Relaxed surfaces of RhCdLiSn (R-3m)

Miller indices refer to the conventional cell with roughly a = 4.5 Å, c = 22.2 Å. A slab's termination, or an adsorbate's site, needn't be the most stable one. Unless it was free, the lattice is the bulk crystal's, which may come from another functional.

A (01-12) slab (4 Cd, 4 Li, 4 Rh and 4 Sn atoms), relaxed in RPBE:
16
Lattice="4.6655 0 0 0 8.0507 0 0 0 21.9737" pbc="T T F"
Li 0 7.932 7.37
Cd 0 2.659 8.046
Sn 2.333 6.634 8.232
Rh 2.333 1.277 8.971
Rh 0 5.366 9.36
Sn 2.333 3.94 9.807
Cd 0 0.038 10.164
Li 0 2.749 10.9
Li 2.333 6.593 11.074
Cd 2.333 1.253 11.809
Sn 0 5.403 12.167
Rh 2.333 3.976 12.613
Rh 0 0.014 13.003
Sn 0 2.708 13.741
Cd 2.333 6.683 13.928
Li 2.333 1.41 14.604

A (01-12) slab with H added as an adsorbate (8 Cd, 1 H, 8 Li, 8 Rh and 8 Sn atoms), relaxed in RPBE with the first 18 atoms held:
33
Lattice="4.6655 8.0507 0 -4.6655 8.0507 0 0 0 21.9737" pbc="T T F"
Li 0 7.932 6.12
Li 0 15.983 6.12
Cd 0 2.659 6.796
Cd 0 10.71 6.796
Sn -2.333 6.634 6.982
Sn 2.333 6.634 6.982
Rh -2.333 9.328 7.721
Rh 2.333 9.328 7.721
Rh 0 5.366 8.11
Rh 0 13.417 8.11
Sn -2.333 11.99 8.557
Sn 2.333 11.99 8.557
Cd 0 0.038 8.914
Cd 0 8.089 8.914
Li 0 2.749 9.65
Li 0 10.8 9.65
Li -2.333 6.593 9.824
Li 2.333 6.593 9.824
Cd -2.317 9.299 10.564
Cd 2.317 9.299 10.564
Sn 0 5.396 10.905
Sn 0 13.456 10.882
Rh -2.332 12.024 11.373
Rh 2.332 12.024 11.373
Rh 0 0.014 11.764
Rh 0 8.058 11.961
Sn 0 2.691 12.491
Sn 0 10.813 12.49
Cd -2.371 6.648 12.666
Cd 2.371 6.648 12.666
Li -2.296 9.421 13.352
Li 2.296 9.421 13.352
H 0 7.502 13.474

A (01-12) slab with H added as an adsorbate (8 Cd, 1 H, 8 Li, 8 Rh and 8 Sn atoms), relaxed in RPBE with the first 18 atoms held:
33
Lattice="4.6655 8.0507 0 -4.6655 8.0507 0 0 0 21.9737" pbc="T T F"
Li 0 7.932 6.12
Li 0 15.983 6.12
Cd 0 2.659 6.796
Cd 0 10.71 6.796
Sn -2.333 6.634 6.982
Sn 2.333 6.634 6.982
Rh -2.333 9.328 7.721
Rh 2.333 9.328 7.721
Rh 0 5.366 8.11
Rh 0 13.417 8.11
Sn -2.333 11.99 8.557
Sn 2.333 11.99 8.557
Cd 0 0.038 8.914
Cd 0 8.089 8.914
Li 0 2.749 9.65
Li 0 10.8 9.65
Li -2.333 6.593 9.824
Li 2.333 6.593 9.824
Cd -2.333 9.317 10.538
Cd 2.333 9.265 10.607
Sn 0.008 5.378 10.918
Sn -0.008 13.429 10.918
Rh -2.333 12.013 11.369
Rh 2.333 11.998 11.372
Rh -4.597 8.035 11.699
Rh -0.069 8.035 11.699
Sn -0.046 2.672 12.495
Sn 0.046 10.723 12.495
Cd 2.333 6.446 12.747
Cd -2.333 6.636 12.669
Li -2.333 9.463 13.313
Li 2.333 9.138 13.52
H 2.333 7.406 14.267
